Relaxed structures: Pm-3m TmTl(110) on Pm-3m HoTl(110)

3 cells of TmTl(110) on 3 of HoTl(110), with [1-11] along [1-11]; the film is strained by +0.6% and +0.6% in the plane and −0.5% along its normal. The learned potential PET-MAD placed the film on the substrate, for up to three pairs of terminations. DFT then relaxed up to 6 Å on each side of the interface, with the rest of the substrate held and the rest of the film rigid, and the same atoms of each slab alone.

The interface (15 Ho, 30 Tl and 15 Tm atoms), relaxed in r2SCAN+rVV10:
60
Lattice="3.7311 5.2765 0 -7.4621 5.2765 0 0 0 38.4" pbc="T T F"
Tl -1.873 2.643 6.961
Tl 1.858 2.643 6.961
Tl -1.873 7.92 6.961
Ho -0.007 0.007 7.067
Ho -3.738 5.284 7.067
Ho -0.007 5.284 7.067
Ho -3.733 2.643 9.764
Ho -0.002 2.643 9.764
Tl -5.6 5.284 9.757
Tl -1.869 5.284 9.757
Tl 1.862 5.284 9.757
Ho -3.733 7.919 9.764
Ho 0 0 12.431
Tl -1.866 2.638 12.431
Tl 1.865 2.638 12.431
Ho -3.731 5.277 12.431
Ho 0 5.277 12.431
Tl -1.866 7.915 12.431
Tl -1.881 5.191 15.025
Ho 0.033 2.622 15.139
Tl -5.604 5.299 15.057
Tl 1.903 5.283 15.09
Ho -0.039 7.845 15.119
Ho -3.743 7.946 15.148
Ho -3.708 5.22 17.657
Tl -1.879 2.451 17.76
Ho -0.049 5.068 17.751
Tl -1.881 7.861 17.763
Ho -7.247 5.488 17.901
Tl -5.392 8.111 17.927
Tm -3.324 3.071 20.391
Tl -1.478 5.743 20.377
Tl -0.066 2.497 20.522
Tm -4.276 6.998 20.536
Tl -2.387 9.576 20.519
Tm 1.816 5.091 20.639
Tm -0.735 4.224 23.109
Tm -6.866 6.039 23.119
Tm -1.914 7.72 23.117
Tl -3.803 5.074 23.154
Tl 1.138 6.861 23.183
Tl -4.979 8.664 23.219
Tl -0.049 2.48 25.767
Tm -3.159 3.36 25.767
Tm 1.816 5.119 25.767
Tl -1.293 5.998 25.767
Tm -4.402 6.877 25.767
Tl -2.537 9.516 25.767
Tm -0.672 4.24 28.432
Tl -3.777 5.121 28.438
Tm -6.891 5.999 28.432
Tl 1.198 6.88 28.438
Tm -1.916 7.758 28.432
Tl -5.021 8.639 28.438
Tm -3.16 3.351 31.129
Tm 1.815 5.11 31.129
Tm -4.404 6.869 31.129
Tl -0.054 2.47 31.228
Tl -1.298 5.988 31.228
Tl -2.541 9.506 31.228

The strained slab of Pm-3m TmTl(110) alone (15 Tl and 15 Tm atoms), relaxed in r2SCAN+rVV10:
30
Lattice="3.7311 5.2765 0 -7.4621 5.2765 0 0 0 24" pbc="T T F"
Tl 0.026 2.482 6.597
Tl -1.216 6.005 6.594
Tl -2.46 9.52 6.593
Tm -3.089 3.366 6.771
Tm 1.883 5.122 6.772
Tm -4.334 6.882 6.772
Tm -0.636 4.226 9.382
Tl -3.745 5.107 9.392
Tm -6.854 5.984 9.381
Tl 1.23 6.867 9.391
Tm -1.879 7.743 9.381
Tl -4.988 8.624 9.392
Tl -0.056 2.46 11.998
Tm -3.165 3.34 11.998
Tm 1.81 5.098 11.998
Tl -1.3 5.978 11.998
Tm -4.409 6.857 11.998
Tl -2.543 9.495 11.998
Tm -0.679 4.22 14.662
Tl -3.784 5.101 14.669
Tm -6.898 5.979 14.662
Tl 1.191 6.86 14.669
Tm -1.923 7.737 14.662
Tl -5.027 8.618 14.669
Tm -3.167 3.331 17.36
Tm 1.808 5.09 17.36
Tm -4.41 6.848 17.36
Tl -0.061 2.45 17.459
Tl -1.304 5.968 17.459
Tl -2.548 9.485 17.459
